Relaxed structures from a DFT study of these cases:
- an O vacancy with added 2 F near the interface of amorphous HfO2 on amorphous In2O3
- an O vacancy near the interface of amorphous HfO2 on amorphous In2O3

They can include metastable forms and reference structures, such as a clean host or a free molecule. Learned potentials proposed many of the starting structures, and made any amorphous part.

A periodic cell (F2Hf40In52O157), relaxed in HSE06:
251
Lattice="11 0 0 0 11 0 0 0 26.2338" pbc="T T T"
O 10.885 9.506 0.023
Hf 7.726 8.129 0.234
Hf 5.553 5.533 0.336
O 9.528 7.175 0.297
O 5.798 9.475 0.292
O 0.004 4.549 0.405
O 3.859 6.48 0.533
In 9.85 0.246 0.633
O 1.06 0.87 0.574
In 1.79 5.691 0.589
O 7.754 0.843 0.735
O 2.723 3.687 1.002
O 2.743 9.719 1.105
In 5.742 0.374 1.396
In 0.769 2.918 1.443
In 4.243 8.332 1.378
O 3.795 1.302 1.609
O 6.507 7.151 1.62
O 8.659 9.332 1.692
O 9.918 1.965 1.923
In 10.726 8.33 1.898
In 7.971 2.877 2.039
O 5.582 4.652 2.117
O 1.494 7.231 2.083
In 2.114 0.183 2.445
O 6.139 2.059 2.604
In 4.211 3.121 2.676
O 1.014 4.753 2.913
O 8.322 4.741 3.003
O 0.225 10.172 3.067
O 1.372 1.97 3.312
O 5.662 10.261 3.254
In 6.609 5.944 3.417
O 4.199 7.638 3.362
In 7.49 9.261 3.353
In 10.191 5.352 3.652
In 2.373 6.48 3.791
O 10.084 7.46 3.764
In 10.298 1.46 3.955
O 8.267 2.052 4.106
O 3.475 4.571 4.169
O 7.208 7.61 4.452
O 2.668 10.602 4.524
In 6.374 1.023 4.566
O 4.402 2.127 4.602
In 1.575 3.637 4.689
O 10.443 3.433 4.79
In 4.237 9.122 4.847
O 7.935 10.488 4.942
In 0.789 9.576 5.011
O 2.243 8.06 5.293
O 6.463 5.085 5.391
In 8.322 3.621 5.534
O 1.263 5.598 5.597
In 8.963 7.534 5.624
O 10.724 0.458 5.709
O 9.265 5.514 5.706
In 4.823 3.849 5.786
In 3.288 0.991 6.025
O 5.099 10.81 6.116
O 6.701 2.463 6.208
O 1.791 2.449 6.408
O 10.382 8.886 6.467
O 4.669 8.078 6.633
In 8.996 10.533 6.679
In 2.63 6.744 6.987
In 10.756 5.018 7.095
In 6.027 6.465 7.126
O 4.223 5.353 7.159
O 7.642 7.896 7.189
O 4.221 2.486 7.379
O 9.621 3.153 7.438
In 0.23 1.651 7.529
F 2.053 10.835 7.554
In 6.005 1.491 7.876
In 5.691 9.463 7.93
O 7.398 10.848 8.039
O 1.608 4.97 8.144
O 10.186 0.057 8.373
O 10.146 6.537 8.408
In 2.935 3.511 8.616
O 7.291 5.213 8.601
O 1.715 7.68 8.566
In 0.226 9.077 8.62
O 4.66 0.142 8.91
In 8.241 7.18 9.113
O 5.922 7.743 9.099
O 1.485 2.034 9.31
In 8.669 3.507 9.371
O 6.645 2.457 9.595
O 9.464 8.891 9.702
In 2.674 0.258 9.8
In 0.8 5.994 9.771
O 10.489 4.288 9.907
In 8.583 10.829 10.006
O 4.055 4.263 10.116
In 6.04 4.536 10.16
O 1.233 9.928 10.374
O 9.299 1.8 10.628
O 6.683 10.059 10.738
In 5.501 0.777 10.885
F 3.928 9.794 11.028
In 0.321 2.828 11.09
In 5.475 8.066 11.127
O 3.441 7.234 11.234
O 7.928 7.326 11.183
O 3.587 1.456 11.26
O 7.825 4.28 11.324
O 0.44 7.148 11.431
O 1.632 4.676 11.515
O 5.714 5.941 11.695
In 9.686 8.269 11.815
In 2.042 8.597 11.798
In 3.653 5.329 11.967
O 9.01 10.273 12.072
In 8.235 2.586 12.439
O 6.71 1.163 12.48
O 0.934 1.546 12.717
In 7.619 5.933 12.71
O 10.233 3.663 12.862
In 0.197 5.501 12.925
In 3.003 2.265 13.1
O 4.457 3.696 13.127
O 5.8 8.668 13.151
In 7.169 10.234 13.197
O 0.193 9.042 13.288
O 9.494 6.782 13.398
In 10.454 10.967 13.351
O 3.06 8.97 13.579
O 9.257 1.563 14.006
O 7.184 3.439 14.184
O 1.629 3.87 14.202
O 3.994 6.054 14.187
O 3.635 0.964 14.579
Hf 0.11 2.637 14.591
O 6.729 5.986 14.573
O 0.77 6.386 14.727
Hf 4.509 8.062 14.707
O 8.733 9.272 14.668
Hf 5.406 4.309 14.813
In 2.23 10.385 14.806
O 6.889 0.331 15.137
O 0.51 0.536 15.127
Hf 10.431 8.005 15.105
Hf 2.432 5.492 15.518
Hf 7.931 2.183 15.619
O 9.682 3.615 15.654
O 1.178 8.81 15.727
O 6.17 8.395 15.819
O 3.595 3.845 15.934
O 3.847 9.736 16.073
Hf 4.917 0.596 16.185
O 5.898 2.578 16.273
O 9.223 6.51 16.266
O 3.32 7.174 16.325
Hf 7.15 6.818 16.441
Hf 8.078 10.046 16.468
O 9.142 0.803 16.581
O 0.895 2.441 16.596
O 5.711 5.339 16.706
O 10.025 9.327 16.891
Hf 9.393 4.721 17.286
Hf 0.093 0.764 17.391
O 1.746 5.047 17.369
Hf 2.263 8.52 17.382
O 8.036 3.22 17.47
O 6.245 10.694 17.465
O 3.658 1.152 17.619
Hf 2.575 3.117 17.644
O 7.816 8.356 17.758
O 1.507 10.407 17.884
Hf 6.241 3.969 18.003
O 0.66 7.479 18.143
O 7.648 5.598 18.248
O 4.403 3.422 18.564
O 10.613 4.439 18.784
Hf 9.908 8.603 18.806
O 8.483 10.358 18.821
O 1.507 1.67 18.947
O 10.094 1.535 19.039
Hf 6.573 9.662 19.115
O 3.178 9.041 19.193
Hf 2.925 0.145 19.37
Hf 1.208 5.816 19.366
O 5.839 7.832 19.392
O 2.137 3.886 19.636
O 3.138 6.279 19.574
O 9.048 7.18 19.911
O 4.973 10.713 19.912
Hf 0.248 2.914 20.128
O 6.137 4.447 20.086
Hf 7.146 6.383 20.22
O 10.501 9.873 20.248
Hf 8.958 0.568 20.43
Hf 4.098 3.646 20.53
Hf 4.023 7.669 20.513
O 7.222 1.776 20.615
O 0.499 7.396 20.657
O 3.673 1.681 20.795
O 7.195 10.219 21.06
O 0.288 4.887 21.182
O 1.934 10.73 21.216
O 9.611 2.442 21.342
O 8.429 5.114 21.299
Hf 5.642 0.751 21.536
O 5.476 6.641 21.511
Hf 0.847 9.075 21.732
Hf 7.442 3.473 21.844
Hf 9.908 6.51 21.844
O 1.109 2.449 21.992
O 3.21 4.698 21.983
O 7.804 7.562 22.018
O 5.381 2.83 22.148
O 2.783 8.056 22.051
O 9.342 0.086 22.378
O 10.016 8.491 22.647
O 4.275 10.918 22.74
Hf 2.5 1.057 22.81
Hf 8.05 9.533 22.89
Hf 1.334 4.43 23.009
O 6.455 4.771 23.202
O 0.678 6.441 23.188
Hf 10.254 1.753 23.277
Hf 6.463 6.797 23.381
O 6.798 0.295 23.527
O 8.229 2.747 23.509
Hf 4.438 4.388 23.632
O 6.158 8.825 23.644
O 0.849 0.572 23.826
O 3.014 2.809 23.823
O 1.144 9.012 23.832
O 9.266 6.239 23.926
O 10.78 3.617 23.996
O 4.553 6.429 23.984
Hf 2.609 7.298 24.017
O 2.507 5.211 24.496
Hf 5.034 10.299 24.55
Hf 10.471 7.85 24.697
O 8.582 8.982 24.802
O 3.167 0.445 24.875
O 3.503 8.923 24.923
O 9.391 1.093 25.015
Hf 7.466 1.737 25.104
In 9.441 4.682 25.306
O 6.888 6.561 25.412
O 4.987 3.9 25.532
Hf 1.769 10.13 25.529
O 5.509 1.126 25.59
O 1.259 7.322 25.607
In 3.566 2.251 25.887
O 7.904 3.548 26.184

A periodic cell (F2Hf40In52O157), relaxed in HSE06:
251
Lattice="11 0 0 0 11 0 0 0 26.2338" pbc="T T T"
O 10.899 9.523 0.04
Hf 7.726 8.174 0.246
Hf 5.455 5.618 0.285
O 9.524 7.214 0.325
O 5.813 9.532 0.271
O 10.993 4.561 0.379
In 9.85 0.265 0.635
O 1.066 0.893 0.575
O 3.782 6.573 0.588
O 7.754 0.859 0.729
In 1.731 5.74 0.739
O 2.713 3.728 1
O 2.772 9.75 1.119
In 5.741 0.435 1.38
In 0.757 2.935 1.428
In 4.307 8.401 1.466
O 3.794 1.351 1.598
O 6.426 7.278 1.634
O 8.668 9.374 1.698
O 9.91 1.986 1.918
In 10.709 8.393 1.938
In 7.977 2.941 2.021
O 5.56 4.749 2.071
O 1.475 7.311 2.184
In 2.127 0.221 2.45
O 6.134 2.14 2.573
In 4.199 3.218 2.63
O 0.981 4.782 2.85
O 8.307 4.817 2.973
O 0.241 10.211 3.096
O 5.669 10.32 3.219
O 1.363 2.007 3.312
In 6.596 6.026 3.393
In 7.49 9.323 3.358
O 4.22 7.756 3.464
In 10.183 5.397 3.641
O 10.053 7.492 3.774
In 2.415 6.605 3.87
In 10.287 1.508 3.958
O 8.264 2.138 4.086
O 3.444 4.708 4.144
In 6.361 1.126 4.522
O 4.338 2.293 4.541
O 7.21 7.678 4.472
O 2.683 10.654 4.526
In 1.579 3.705 4.649
O 10.448 3.492 4.775
O 7.976 10.589 4.886
In 4.308 9.253 4.954
In 0.827 9.641 5.047
O 6.444 5.197 5.365
O 2.293 8.136 5.413
In 8.303 3.684 5.525
O 1.224 5.656 5.59
In 8.971 7.56 5.636
O 10.729 0.495 5.706
O 9.255 5.541 5.719
In 4.806 3.968 5.763
O 5.12 0.071 6.011
In 3.27 1.117 5.962
O 6.663 2.585 6.164
O 1.756 2.524 6.401
O 10.402 8.908 6.465
In 8.999 10.553 6.643
O 4.829 8.35 6.756
In 2.544 6.748 7.04
In 10.747 4.982 7.085
O 4.223 5.514 7.094
In 6.019 6.603 7.066
O 4.209 2.599 7.341
O 7.706 7.907 7.251
O 9.627 3.124 7.419
In 0.237 1.63 7.525
F 2.015 10.895 7.513
In 5.959 1.488 7.756
O 7.424 10.921 7.963
O 1.607 4.971 8.146
In 5.829 9.462 8.284
O 10.189 0.024 8.374
O 10.176 6.52 8.406
In 2.892 3.475 8.632
O 7.355 5.125 8.597
In 0.189 9.045 8.625
O 1.712 7.685 8.651
O 4.598 0.197 8.847
In 8.259 7.076 9.137
O 5.944 7.534 9.148
O 1.468 2.01 9.321
In 8.651 3.447 9.343
O 6.605 2.401 9.547
O 9.452 8.84 9.731
In 2.653 0.217 9.771
In 0.776 5.956 9.792
O 10.467 4.25 9.891
In 8.595 10.797 9.97
O 4.051 4.213 10.11
In 6.038 4.509 10.11
O 1.201 9.92 10.396
O 6.619 9.994 10.351
O 9.291 1.748 10.629
In 5.512 0.758 10.788
F 3.938 9.662 10.873
In 0.291 2.806 11.095
O 7.913 7.254 11.21
In 5.473 7.918 11.157
O 3.586 1.349 11.275
O 7.807 4.193 11.314
O 3.439 7.15 11.284
O 1.613 4.625 11.51
O 0.439 7.113 11.458
O 5.714 5.829 11.732
In 9.664 8.221 11.833
In 2.053 8.558 11.754
In 3.642 5.237 11.973
O 8.924 10.21 12.077
O 6.719 0.999 12.403
In 8.193 2.498 12.422
O 0.916 1.517 12.713
In 7.647 5.821 12.716
O 10.21 3.631 12.865
In 0.2 5.461 12.951
In 2.995 2.181 13.087
O 4.42 3.63 13.15
O 5.778 8.659 13.117
O 0.14 9.021 13.31
In 7.173 10.171 13.335
In 10.434 10.948 13.302
O 9.491 6.735 13.415
O 3.034 8.966 13.55
O 9.232 1.519 13.999
O 7.143 3.356 14.15
O 1.595 3.858 14.212
O 4.002 6.013 14.204
O 3.615 0.928 14.6
Hf 0.089 2.607 14.592
O 6.769 5.905 14.583
O 0.769 6.373 14.742
Hf 4.462 8.035 14.702
O 8.689 9.219 14.724
Hf 5.39 4.272 14.819
In 2.197 10.354 14.806
O 0.482 0.508 15.114
Hf 10.425 7.978 15.119
O 6.878 0.315 15.165
Hf 2.422 5.459 15.527
Hf 7.922 2.172 15.628
O 9.657 3.591 15.651
O 1.167 8.785 15.744
O 6.123 8.341 15.787
O 3.582 3.812 15.942
O 3.823 9.71 16.075
Hf 4.896 0.572 16.204
O 5.89 2.561 16.281
O 9.226 6.494 16.282
O 3.301 7.156 16.317
Hf 7.14 6.797 16.43
Hf 8.083 10.043 16.519
O 9.136 0.8 16.592
O 0.886 2.413 16.596
O 5.695 5.322 16.706
O 10.031 9.333 16.925
Hf 9.383 4.706 17.294
Hf 0.089 0.736 17.397
O 1.743 5.026 17.378
Hf 2.266 8.504 17.398
O 8.023 3.207 17.477
O 6.225 10.659 17.475
O 3.653 1.131 17.636
Hf 2.565 3.092 17.654
O 7.787 8.338 17.752
O 1.514 10.386 17.893
Hf 6.231 3.962 18.011
O 0.662 7.463 18.158
O 7.638 5.587 18.251
O 4.396 3.406 18.568
O 10.607 4.424 18.787
Hf 9.926 8.586 18.834
O 8.47 10.338 18.827
O 10.091 1.516 19.038
O 1.502 1.648 18.953
Hf 6.559 9.638 19.134
O 3.175 9.016 19.218
Hf 2.92 0.121 19.392
Hf 1.205 5.801 19.378
O 5.826 7.811 19.426
O 2.131 3.868 19.64
O 3.134 6.263 19.59
O 9.04 7.167 19.914
O 4.969 10.7 19.922
Hf 0.245 2.899 20.131
O 6.127 4.445 20.092
Hf 7.138 6.373 20.238
O 10.501 9.864 20.262
Hf 8.951 0.56 20.431
Hf 4.096 3.627 20.535
O 7.219 1.768 20.61
Hf 4.015 7.642 20.553
O 0.492 7.396 20.669
O 3.665 1.665 20.806
O 7.193 10.21 21.064
O 0.291 4.886 21.181
O 1.935 10.708 21.231
O 9.608 2.434 21.335
O 8.426 5.108 21.311
Hf 5.643 0.74 21.547
O 5.475 6.631 21.563
Hf 7.443 3.461 21.845
Hf 0.85 9.059 21.766
Hf 9.9 6.51 21.86
O 1.108 2.44 21.991
O 3.221 4.698 21.974
O 7.809 7.562 22.018
O 5.384 2.821 22.148
O 2.776 8.019 22.094
O 9.339 0.084 22.375
O 10.015 8.492 22.665
O 4.272 10.905 22.741
Hf 2.506 1.053 22.816
Hf 8.049 9.533 22.897
Hf 1.336 4.433 23.008
O 6.467 4.758 23.217
O 0.639 6.428 23.221
Hf 10.259 1.744 23.273
Hf 6.516 6.779 23.419
O 6.796 0.287 23.516
O 8.239 2.737 23.5
Hf 4.44 4.394 23.631
O 6.169 8.811 23.66
O 0.852 0.556 23.82
O 3.014 2.812 23.819
O 9.209 6.255 23.933
O 1.144 8.99 23.869
O 10.778 3.613 23.982
O 4.611 6.415 24.107
Hf 2.616 7.289 24.08
O 2.533 5.215 24.454
Hf 5.041 10.298 24.56
Hf 10.468 7.85 24.726
O 8.587 9.001 24.813
O 3.17 0.455 24.876
O 3.506 8.935 24.93
O 9.398 1.084 25.007
Hf 7.472 1.739 25.102
In 9.437 4.676 25.282
O 4.964 3.926 25.544
O 6.912 6.573 25.461
Hf 1.784 10.14 25.549
O 5.508 1.158 25.565
O 1.245 7.294 25.644
In 3.555 2.272 25.883
O 7.927 3.531 26.161

A periodic cell (F2Hf40In52O157, charge +2), relaxed in HSE06:
251
Lattice="11 0 0 0 11 0 0 0 26.2338" pbc="T T T"
O 10.909 9.518 0.049
Hf 5.473 5.583 0.262
O 9.53 7.206 0.328
Hf 7.734 8.156 0.252
O 5.812 9.51 0.298
O 10.974 4.56 0.478
In 9.856 0.251 0.616
O 1.099 0.882 0.559
O 3.785 6.526 0.551
O 7.775 0.836 0.725
In 1.741 5.727 0.742
O 2.73 3.711 0.998
O 2.773 9.759 1.12
In 5.764 0.401 1.389
In 0.802 2.889 1.383
In 4.262 8.36 1.395
O 3.827 1.338 1.608
O 6.447 7.24 1.631
O 8.654 9.341 1.74
O 9.956 1.962 1.892
In 10.718 8.402 1.929
In 8.018 2.887 1.998
O 5.573 4.696 2.043
O 1.496 7.355 2.139
In 2.155 0.224 2.449
O 6.179 2.1 2.58
In 4.24 3.164 2.663
O 8.359 4.767 2.943
O 1.102 4.881 2.932
O 0.238 10.261 3.12
O 1.418 2.032 3.296
In 6.648 5.954 3.328
O 5.663 10.308 3.294
O 4.202 7.687 3.392
In 7.459 9.257 3.385
In 10.215 5.375 3.587
O 10.072 7.475 3.749
In 2.387 6.562 3.832
In 10.351 1.456 3.917
O 8.331 2.073 4.073
O 3.522 4.608 4.193
In 6.436 1.09 4.526
O 7.191 7.587 4.494
O 2.709 10.676 4.535
O 4.467 2.158 4.592
O 10.492 3.471 4.721
In 1.613 3.693 4.686
In 4.252 9.194 4.838
O 7.926 10.502 4.968
In 0.842 9.669 5.059
O 6.532 5.08 5.295
O 2.275 8.136 5.342
In 8.424 3.643 5.511
In 9.03 7.571 5.589
O 10.732 0.514 5.725
O 1.359 5.641 5.665
O 9.337 5.553 5.719
In 4.875 3.906 5.766
In 3.328 1.066 6.022
O 6.799 2.496 6.181
O 5.122 10.881 6.2
O 1.833 2.525 6.451
O 10.413 8.932 6.476
O 4.72 8.146 6.63
In 8.986 10.554 6.699
In 6.17 6.576 6.817
In 2.754 6.795 7.01
In 10.837 5.142 7.134
O 4.405 5.452 7.194
O 7.704 7.981 7.155
O 4.301 2.565 7.332
In 0.239 1.686 7.51
O 9.706 3.262 7.453
F 2.106 10.877 7.529
In 6.076 1.52 7.815
In 5.6 9.601 7.941
O 7.407 10.871 8.125
O 1.731 5.005 8.194
O 10.186 0.111 8.364
O 7.367 5.39 8.507
O 10.248 6.695 8.452
In 2.92 3.426 8.567
O 1.823 7.714 8.587
In 0.18 8.951 8.595
O 4.633 0.37 8.995
In 8.233 7.311 9.095
O 6.02 8.075 9.24
O 1.488 2.012 9.321
O 6.708 2.68 9.445
In 8.744 3.646 9.372
O 9.419 8.989 9.73
In 2.633 0.179 9.804
In 0.958 6.022 9.816
In 6.051 4.729 9.933
O 10.56 4.371 9.953
In 8.722 10.986 9.995
O 4.231 3.771 10.18
O 1.14 9.886 10.352
O 9.359 1.91 10.649
In 5.204 1.735 10.734
F 3.81 9.589 10.802
O 6.738 0.2 10.907
In 0.374 2.823 11.097
In 5.179 7.947 11.095
O 3.233 7.031 11.177
O 7.928 7.325 11.167
O 7.769 4.305 11.291
O 3.375 1.29 11.446
O 0.386 7.105 11.447
O 1.671 4.599 11.541
O 5.622 5.91 11.574
In 9.662 8.269 11.819
In 1.956 8.564 11.778
In 3.656 5.168 12.014
O 8.879 10.238 12.097
O 6.764 0.985 12.172
In 8.33 2.653 12.435
In 7.582 5.954 12.653
O 0.824 1.513 12.77
O 10.224 3.671 12.885
In 0.162 5.5 12.913
O 5.741 8.638 12.978
O 4.496 3.514 13.078
In 2.887 2.219 13.245
O 0.197 9.022 13.266
O 9.464 6.789 13.411
In 7.159 10.067 13.365
In 10.357 10.885 13.436
O 3.055 8.926 13.505
O 9.222 1.524 14.005
O 7.11 3.174 14.112
O 3.977 5.952 14.121
O 1.623 3.794 14.206
O 6.732 5.785 14.498
O 3.61 0.882 14.626
Hf 0.072 2.585 14.609
O 0.762 6.305 14.741
Hf 4.446 7.986 14.662
O 8.8 9.282 14.676
Hf 5.418 4.161 14.803
In 2.198 10.313 14.768
O 6.879 0.248 15.102
Hf 10.423 7.914 15.149
O 0.496 0.488 15.164
Hf 2.438 5.408 15.512
O 6.204 8.297 15.531
Hf 7.936 2.091 15.656
O 9.613 3.54 15.657
O 1.173 8.765 15.729
O 3.599 3.749 15.893
O 3.841 9.646 16.059
Hf 4.903 0.529 16.215
O 9.17 6.414 16.224
O 5.9 2.5 16.272
O 3.339 7.109 16.264
Hf 7.125 6.748 16.385
Hf 8.102 9.949 16.529
O 9.167 0.706 16.595
O 0.891 2.433 16.593
O 5.715 5.256 16.662
O 9.944 9.034 16.942
Hf 9.357 4.665 17.305
Hf 0.125 0.763 17.42
O 1.815 4.99 17.373
Hf 2.326 8.493 17.365
O 8.023 3.142 17.504
O 6.284 10.687 17.466
O 3.629 1.066 17.621
Hf 2.59 3.052 17.658
O 7.517 8.297 17.662
O 1.427 10.307 17.948
Hf 6.247 3.928 18.02
O 0.769 7.399 18.117
O 7.637 5.556 18.238
O 4.418 3.349 18.555
O 10.636 4.413 18.754
O 8.545 10.204 18.825
O 1.508 1.622 18.94
O 10.085 1.517 19.027
Hf 10.137 8.555 18.952
Hf 6.584 9.608 19.122
O 3.203 8.987 19.194
Hf 2.931 0.084 19.416
Hf 1.257 5.765 19.351
O 5.821 7.813 19.491
O 2.151 3.832 19.627
O 3.178 6.219 19.605
O 9.03 7.213 19.874
O 4.984 10.686 19.904
Hf 0.248 2.892 20.128
O 6.132 4.438 20.078
Hf 7.143 6.369 20.238
O 10.564 9.922 20.338
Hf 8.966 0.524 20.427
Hf 4.115 3.612 20.528
O 7.238 1.753 20.598
O 0.458 7.455 20.585
Hf 4.029 7.618 20.572
O 3.675 1.645 20.798
O 7.217 10.198 21.049
O 0.311 4.894 21.148
O 1.981 10.681 21.246
O 9.623 2.421 21.328
O 8.451 5.102 21.282
Hf 5.661 0.726 21.53
O 5.479 6.592 21.577
Hf 7.467 3.449 21.834
Hf 0.884 9.058 21.811
Hf 9.908 6.512 21.853
O 1.12 2.436 21.984
O 3.23 4.674 21.962
O 7.826 7.537 22.017
O 5.402 2.811 22.127
O 2.778 8.006 22.102
O 9.328 0.089 22.383
O 10.024 8.487 22.669
O 4.294 10.896 22.739
Hf 2.533 1.054 22.815
Hf 8.056 9.528 22.901
Hf 1.349 4.432 22.989
O 6.493 4.742 23.208
O 0.672 6.441 23.156
Hf 10.275 1.741 23.266
Hf 6.525 6.763 23.42
O 6.808 0.273 23.515
O 8.258 2.723 23.489
Hf 4.459 4.38 23.611
O 6.179 8.797 23.659
O 0.872 0.541 23.806
O 3.043 2.799 23.814
O 9.255 6.236 23.933
O 1.156 8.979 23.894
O 10.809 3.61 24.001
O 4.627 6.394 24.116
Hf 2.627 7.269 24.092
O 2.539 5.199 24.437
Hf 5.055 10.29 24.554
Hf 10.468 7.844 24.728
O 8.594 8.996 24.82
O 3.193 0.449 24.871
O 9.416 1.082 25
O 3.516 8.919 24.957
Hf 7.488 1.728 25.089
In 9.466 4.668 25.303
O 4.993 3.897 25.519
O 6.932 6.554 25.456
Hf 1.796 10.155 25.543
O 5.532 1.132 25.575
O 1.228 7.237 25.623
In 3.595 2.264 25.88
O 7.949 3.513 26.154
